Relaxed structures: Pmc21 AlGaN2(100) [wurtzite (11-20)] on F-43m GaP(110)

3 cells of AlGaN2(100) on 4 of GaP(110), with [010] along [001]; the film is strained by +0.7% and +0.0% in the plane and −0.1% along its normal. The learned potential PET-MAD placed the film on the substrate, for up to three pairs of terminations. DFT then relaxed up to 6 Å on each side of the interface, with the rest of the substrate held and the rest of the film rigid, and the same atoms of each slab alone.

The strained slab of Pmc21 AlGaN2(100) [wurtzite (11-20)] alone (36 Al, 36 Ga and 72 N atoms), relaxed in r2SCAN+rVV10:
144
Lattice="0 5.4344 0 -15.3709 0 0 0 0 30.24" pbc="T T F"
N -11.914 1.17 6.515
N -6.791 1.17 6.515
N -1.667 1.17 6.515
N -14.476 3.038 6.515
N -9.353 3.038 6.515
N -4.229 3.038 6.515
Ga -13.729 1.356 6.68
Ga -8.606 1.356 6.679
Ga -3.482 1.356 6.68
Ga -11.168 2.852 6.679
Ga -6.044 2.853 6.679
Ga -0.92 2.852 6.679
N -14.52 0.251 8.039
Al -11.289 0.273 8.01
N -9.396 0.251 8.038
Al -6.165 0.273 8.01
N -4.273 0.251 8.038
Al -1.042 0.273 8.01
Al -13.851 3.935 8.01
Al -8.727 3.935 8.01
Al -3.604 3.935 8.01
N -11.958 3.957 8.038
N -6.834 3.957 8.038
N -1.711 3.957 8.038
Ga -13.839 1.197 9.63
N -11.873 1.153 9.619
Ga -8.715 1.197 9.63
N -6.749 1.153 9.619
Ga -3.592 1.197 9.63
N -1.625 1.153 9.619
Ga -11.277 3.011 9.629
Ga -6.154 3.011 9.629
Ga -1.03 3.011 9.629
N -14.435 3.054 9.619
N -9.311 3.054 9.619
N -4.187 3.054 9.619
N -14.508 0.253 11.185
Al -11.282 0.286 11.182
N -9.384 0.253 11.185
Al -6.158 0.286 11.182
N -4.26 0.253 11.185
Al -1.035 0.286 11.182
Al -13.844 3.921 11.182
Al -8.72 3.921 11.182
Al -3.596 3.921 11.182
N -11.946 3.954 11.185
N -6.822 3.954 11.185
N -1.699 3.954 11.185
Ga -13.842 1.19 12.752
N -11.873 1.159 12.752
Ga -8.718 1.19 12.752
N -6.749 1.159 12.752
Ga -3.595 1.19 12.752
N -1.626 1.159 12.752
N -14.435 3.049 12.753
Ga -11.28 3.017 12.752
N -9.312 3.049 12.753
Ga -6.156 3.017 12.752
N -4.188 3.049 12.753
Ga -1.032 3.017 12.752
N -14.495 0.25 14.322
Al -11.274 0.288 14.322
N -9.371 0.25 14.322
Al -6.15 0.288 14.322
N -4.248 0.25 14.322
Al -1.026 0.288 14.322
Al -13.837 3.919 14.322
Al -8.713 3.919 14.322
Al -3.589 3.919 14.322
N -11.934 3.957 14.322
N -6.811 3.957 14.322
N -1.687 3.957 14.322
Ga -13.842 1.19 15.892
N -11.873 1.159 15.892
Ga -8.718 1.19 15.892
N -6.749 1.159 15.892
Ga -3.595 1.19 15.892
N -1.626 1.159 15.892
N -14.435 3.049 15.893
Ga -11.28 3.017 15.892
N -9.312 3.049 15.893
Ga -6.156 3.017 15.892
N -4.188 3.049 15.893
Ga -1.032 3.017 15.892
N -14.495 0.25 17.462
Al -11.274 0.288 17.462
N -9.371 0.25 17.462
Al -6.15 0.288 17.462
N -4.248 0.25 17.462
Al -1.026 0.288 17.462
Al -13.837 3.919 17.462
Al -8.713 3.919 17.462
Al -3.589 3.919 17.462
N -11.934 3.957 17.462
N -6.811 3.957 17.462
N -1.687 3.957 17.462
Ga -13.835 1.19 19.029
N -11.868 1.164 19.025
Ga -8.712 1.19 19.029
N -6.744 1.164 19.025
Ga -3.588 1.19 19.029
N -1.621 1.164 19.025
N -14.432 3.043 19.026
Ga -11.274 3.018 19.029
N -9.308 3.043 19.026
Ga -6.151 3.018 19.029
N -4.185 3.043 19.026
Ga -1.027 3.018 19.029
N -14.494 0.262 20.6
Al -11.271 0.285 20.576
N -9.37 0.262 20.6
Al -6.147 0.285 20.576
N -4.247 0.262 20.6
Al -1.024 0.285 20.576
Al -13.834 3.924 20.575
N -11.933 3.948 20.6
Al -8.71 3.924 20.575
N -6.809 3.948 20.6
Al -3.586 3.924 20.575
N -1.686 3.948 20.6
Ga -13.843 1.204 22.216
N -11.879 1.17 22.163
Ga -8.72 1.204 22.216
N -6.755 1.17 22.163
Ga -3.596 1.204 22.216
N -1.631 1.17 22.163
N -14.441 3.042 22.165
Ga -11.281 3.006 22.216
N -9.317 3.042 22.165
Ga -6.157 3.006 22.216
N -4.193 3.042 22.165
Ga -1.034 3.006 22.216
Al -11.173 0.109 23.511
Al -6.05 0.109 23.511
Al -0.926 0.109 23.511
Al -13.735 4.101 23.514
Al -8.612 4.101 23.514
Al -3.488 4.101 23.514
N -14.536 0.257 23.726
N -9.412 0.257 23.726
N -4.289 0.257 23.726
N -11.974 3.954 23.726
N -6.851 3.954 23.726
N -1.727 3.954 23.726

The interface (36 Al, 76 Ga, 72 N and 40 P atoms), relaxed in r2SCAN+rVV10:
224
Lattice="0 5.4344 0 -15.3709 0 0 0 0 50.4" pbc="T T F"
P -11.534 1.202 6.987
P -7.692 1.202 6.987
P -3.849 1.202 6.987
P -0.006 1.202 6.987
Ga -13.455 2.338 7.587
Ga -9.613 2.338 7.587
Ga -5.77 2.338 7.587
Ga -1.927 2.338 7.587
Ga -11.529 0.001 9.037
Ga -7.686 0.001 9.037
Ga -3.843 0.001 9.037
Ga -0.001 0.001 9.037
P -13.452 4.078 9.123
P -9.609 4.078 9.123
P -5.766 4.078 9.123
P -1.924 4.078 9.123
P -11.529 1.336 11.014
P -7.686 1.336 11.014
P -3.843 1.336 11.014
P -0.001 1.336 11.014
Ga -13.448 2.704 11.051
Ga -9.606 2.704 11.051
Ga -5.763 2.704 11.051
Ga -1.92 2.704 11.051
Ga -11.528 0 12.95
Ga -7.685 0 12.95
Ga -3.843 0 12.95
Ga 0 0 12.95
P -13.45 4.076 12.95
P -9.607 4.076 12.95
P -5.764 4.076 12.95
P -1.921 4.076 12.95
P -11.528 1.359 14.871
P -7.685 1.359 14.871
P -3.843 1.359 14.871
P 0 1.359 14.871
Ga -13.45 2.717 14.871
Ga -9.607 2.717 14.871
Ga -5.764 2.717 14.871
Ga -1.921 2.717 14.871
Ga -11.528 0 16.793
Ga -7.685 0 16.793
Ga -3.843 0 16.793
Ga 0 0 16.793
P -13.45 4.076 16.793
P -9.607 4.076 16.793
P -5.764 4.076 16.793
P -1.921 4.076 16.793
P -11.528 1.359 18.714
P -7.685 1.359 18.714
P -3.843 1.359 18.714
P 0 1.359 18.714
Ga -13.45 2.717 18.714
Ga -9.607 2.717 18.714
Ga -5.764 2.717 18.714
Ga -1.921 2.717 18.714
Ga -11.505 0.007 20.606
P -13.45 4.103 20.578
P -9.601 4.094 20.578
Ga -7.67 5.425 20.649
Ga -0.026 5.417 20.631
Ga -3.841 0.025 20.673
P -5.738 4.065 20.71
P -1.945 4.071 20.677
Ga -13.411 2.632 22.374
P -11.491 1.307 22.507
P -7.713 1.358 22.544
P -0.04 1.396 22.542
Ga -9.586 2.718 22.455
Ga -5.811 2.667 22.645
P -3.821 1.356 22.677
Ga -1.91 2.808 22.664
P -13.409 3.963 24.231
P -9.472 4.064 24.319
Ga -14.904 0.162 24.442
Ga -11.497 5.29 24.429
Ga -3.968 0.024 24.646
Ga -7.964 0.374 24.716
P -1.766 4.213 24.741
P -5.5 3.581 24.858
N -14.585 1.19 26.146
N -1.814 3.025 26.111
Al -8.655 3.027 26.238
N -6.641 3.052 26.174
Al -6.181 1.124 26.269
N -4.248 1.057 26.275
N -9.151 1.255 26.285
Al -13.606 2.848 26.264
Al -3.733 2.836 26.276
Al -11.063 1.165 26.363
Al -1.012 1.332 26.392
N -11.852 2.759 26.544
Ga -13.707 0.231 27.72
N -14.402 3.821 27.743
Ga -8.616 0.295 27.847
N -1.617 0.331 27.816
N -4.135 3.781 27.85
N -9.163 3.873 27.849
Ga -0.953 3.935 27.805
N -11.77 0.226 27.907
Ga -3.58 0.198 27.857
N -6.645 0.316 27.905
Ga -11.157 3.837 27.854
Ga -6.101 3.906 27.869
N -14.423 1.182 29.326
N -1.616 2.951 29.349
Al -11.207 1.167 29.424
N -9.3 1.216 29.422
Al -6.07 1.181 29.442
N -4.17 1.181 29.416
Al -0.937 1.181 29.402
N -6.732 2.939 29.413
Al -3.517 2.944 29.413
Al -13.738 2.961 29.355
Al -8.639 2.978 29.409
N -11.859 2.929 29.471
Ga -13.748 0.268 30.94
N -14.357 3.837 30.942
N -11.796 0.289 30.995
Ga -8.637 0.27 30.971
N -6.662 0.293 30.988
Ga -3.503 0.257 30.983
N -1.537 0.298 30.957
N -4.097 3.839 30.969
Ga -11.192 3.877 30.983
N -9.219 3.854 30.981
Ga -6.072 3.88 30.979
Ga -0.933 3.873 30.96
N -14.417 1.207 32.537
Al -11.196 1.169 32.538
N -9.294 1.207 32.537
Al -6.072 1.169 32.538
N -4.17 1.207 32.537
Al -0.949 1.169 32.538
N -11.854 2.935 32.538
N -6.731 2.935 32.538
N -1.607 2.935 32.538
Al -13.757 2.973 32.538
Al -8.633 2.973 32.538
Al -3.509 2.973 32.538
Ga -13.763 0.267 34.108
N -11.795 0.299 34.108
Ga -8.639 0.267 34.108
N -6.671 0.299 34.108
Ga -3.516 0.267 34.108
N -1.547 0.299 34.108
N -14.356 3.843 34.108
N -9.232 3.843 34.108
N -4.109 3.843 34.108
Ga -11.201 3.875 34.108
Ga -6.078 3.875 34.108
Ga -0.954 3.875 34.108
N -14.417 1.207 35.677
Al -11.196 1.169 35.678
N -9.294 1.207 35.677
Al -6.072 1.169 35.678
N -4.17 1.207 35.677
Al -0.949 1.169 35.678
N -11.854 2.935 35.677
N -6.731 2.935 35.677
N -1.607 2.935 35.677
Al -13.757 2.973 35.678
Al -8.633 2.973 35.678
Al -3.509 2.973 35.678
Ga -13.763 0.267 37.248
N -11.795 0.299 37.248
Ga -8.639 0.267 37.248
N -6.671 0.299 37.248
Ga -3.516 0.267 37.248
N -1.547 0.299 37.248
N -14.356 3.843 37.248
N -9.232 3.843 37.248
N -4.109 3.843 37.248
Ga -11.201 3.875 37.248
Ga -6.078 3.875 37.248
Ga -0.954 3.875 37.248
N -14.426 1.204 38.813
Al -11.2 1.172 38.813
N -9.302 1.204 38.813
Al -6.076 1.172 38.813
N -4.178 1.204 38.813
Al -0.952 1.172 38.813
N -11.864 2.938 38.814
N -6.74 2.938 38.814
N -1.617 2.938 38.814
Al -13.761 2.969 38.813
Al -8.637 2.969 38.813
Al -3.514 2.969 38.813
Ga -13.762 0.261 40.361
N -11.792 0.307 40.386
Ga -8.638 0.261 40.361
N -6.668 0.307 40.386
Ga -3.515 0.261 40.361
N -1.544 0.307 40.386
N -14.353 3.835 40.385
N -9.229 3.835 40.385
N -4.105 3.835 40.385
Ga -11.2 3.882 40.36
Ga -6.076 3.882 40.36
Ga -0.952 3.882 40.36
N -14.435 1.201 41.96
Al -11.206 1.192 41.985
N -9.312 1.201 41.96
Al -6.082 1.192 41.985
N -4.188 1.201 41.96
Al -0.958 1.192 41.985
N -11.873 2.942 41.961
N -6.749 2.942 41.961
N -1.625 2.942 41.961
Al -13.766 2.95 41.985
Al -8.642 2.95 41.985
Al -3.518 2.95 41.985
Ga -13.642 0.09 43.305
Ga -8.518 0.09 43.305
Ga -3.395 0.09 43.305
Ga -11.08 4.053 43.306
Ga -5.957 4.053 43.306
Ga -0.833 4.053 43.306
N -11.832 0.298 43.486
N -6.709 0.298 43.486
N -1.585 0.298 43.486
N -14.394 3.845 43.482
N -9.27 3.845 43.482
N -4.146 3.845 43.482

The strained slab of Pmc21 AlGaN2(100) [wurtzite (11-20)] alone (36 Al, 36 Ga and 72 N atoms), relaxed in r2SCAN+rVV10:
144
Lattice="0 5.4344 0 -15.3709 0 0 0 0 30.24" pbc="T T F"
N -14.441 1.192 6.504
N -9.317 1.192 6.504
N -4.193 1.192 6.504
N -11.879 2.935 6.504
N -6.755 2.936 6.504
N -1.631 2.935 6.504
Al -11.081 1.342 6.714
Al -5.957 1.342 6.714
Al -0.834 1.342 6.714
Al -13.643 2.786 6.714
Al -8.519 2.786 6.714
Al -3.396 2.786 6.714
Ga -13.752 0.246 8.02
Ga -8.629 0.246 8.02
Ga -3.505 0.246 8.02
Ga -11.19 3.881 8.02
Ga -6.067 3.881 8.02
Ga -0.943 3.881 8.02
N -11.786 0.286 8.073
N -6.662 0.286 8.073
N -1.539 0.286 8.073
N -14.348 3.841 8.073
N -9.224 3.841 8.073
N -4.101 3.841 8.073
N -14.406 1.189 9.637
N -9.282 1.189 9.637
N -4.159 1.189 9.637
N -11.844 2.938 9.637
N -6.72 2.938 9.637
N -1.597 2.938 9.637
Al -11.183 1.166 9.66
Al -6.06 1.166 9.66
Al -0.936 1.166 9.66
Al -13.745 2.961 9.66
Al -8.621 2.961 9.66
Al -3.498 2.961 9.66
Ga -13.744 0.262 11.207
N -11.778 0.284 11.214
Ga -8.62 0.262 11.207
N -6.655 0.284 11.214
Ga -3.497 0.262 11.207
N -1.531 0.284 11.214
N -14.34 3.842 11.214
N -9.216 3.842 11.214
N -4.093 3.842 11.214
Ga -11.181 3.865 11.207
Ga -6.058 3.865 11.206
Ga -0.934 3.865 11.207
N -14.407 1.2 12.777
Al -11.185 1.161 12.778
N -9.283 1.2 12.777
Al -6.062 1.161 12.778
N -4.159 1.2 12.777
Al -0.938 1.161 12.778
N -11.844 2.927 12.778
N -6.72 2.927 12.778
N -1.596 2.927 12.778
Al -13.746 2.965 12.778
Al -8.622 2.965 12.778
Al -3.498 2.965 12.778
Ga -13.752 0.26 14.348
N -11.784 0.291 14.348
Ga -8.628 0.26 14.348
N -6.66 0.291 14.348
Ga -3.505 0.26 14.348
N -1.537 0.291 14.348
N -14.345 3.835 14.348
N -9.221 3.835 14.348
N -4.098 3.835 14.348
Ga -11.19 3.867 14.348
Ga -6.067 3.867 14.348
Ga -0.943 3.867 14.348
N -14.407 1.2 15.917
Al -11.185 1.161 15.918
N -9.283 1.2 15.917
Al -6.062 1.161 15.918
N -4.159 1.2 15.917
Al -0.938 1.161 15.918
N -11.844 2.927 15.918
N -6.72 2.927 15.918
N -1.596 2.927 15.918
Al -13.746 2.965 15.918
Al -8.622 2.965 15.918
Al -3.498 2.965 15.918
Ga -13.752 0.26 17.488
N -11.784 0.291 17.488
Ga -8.628 0.26 17.488
N -6.66 0.291 17.488
Ga -3.505 0.26 17.488
N -1.537 0.291 17.488
N -14.345 3.835 17.488
N -9.221 3.835 17.488
N -4.098 3.835 17.488
Ga -11.19 3.867 17.488
Ga -6.067 3.867 17.488
Ga -0.943 3.867 17.488
N -14.415 1.196 19.053
Al -11.189 1.164 19.053
N -9.291 1.196 19.053
Al -6.065 1.164 19.053
N -4.168 1.196 19.053
Al -0.942 1.164 19.053
N -11.853 2.93 19.054
N -6.73 2.93 19.054
N -1.606 2.93 19.054
Al -13.75 2.962 19.053
Al -8.627 2.962 19.053
Al -3.503 2.962 19.053
Ga -13.751 0.253 20.601
N -11.781 0.3 20.626
Ga -8.628 0.253 20.601
N -6.658 0.3 20.626
Ga -3.504 0.253 20.601
N -1.534 0.3 20.626
N -14.342 3.828 20.625
N -9.218 3.828 20.625
N -4.095 3.828 20.625
Ga -11.189 3.874 20.6
Ga -6.065 3.874 20.6
Ga -0.942 3.874 20.6
N -14.424 1.193 22.2
Al -11.195 1.184 22.225
N -9.301 1.193 22.2
Al -6.071 1.184 22.225
N -4.177 1.193 22.2
Al -0.948 1.184 22.225
Al -13.755 2.943 22.225
N -11.862 2.935 22.201
Al -8.631 2.943 22.225
N -6.738 2.935 22.201
Al -3.508 2.943 22.225
N -1.615 2.935 22.201
Ga -13.631 0.083 23.546
Ga -8.508 0.083 23.546
Ga -3.384 0.083 23.546
Ga -11.07 4.045 23.546
Ga -5.946 4.045 23.546
Ga -0.822 4.045 23.546
N -11.822 0.291 23.726
N -6.698 0.291 23.726
N -1.575 0.291 23.726
N -14.383 3.837 23.722
N -9.259 3.837 23.722
N -4.136 3.837 23.722
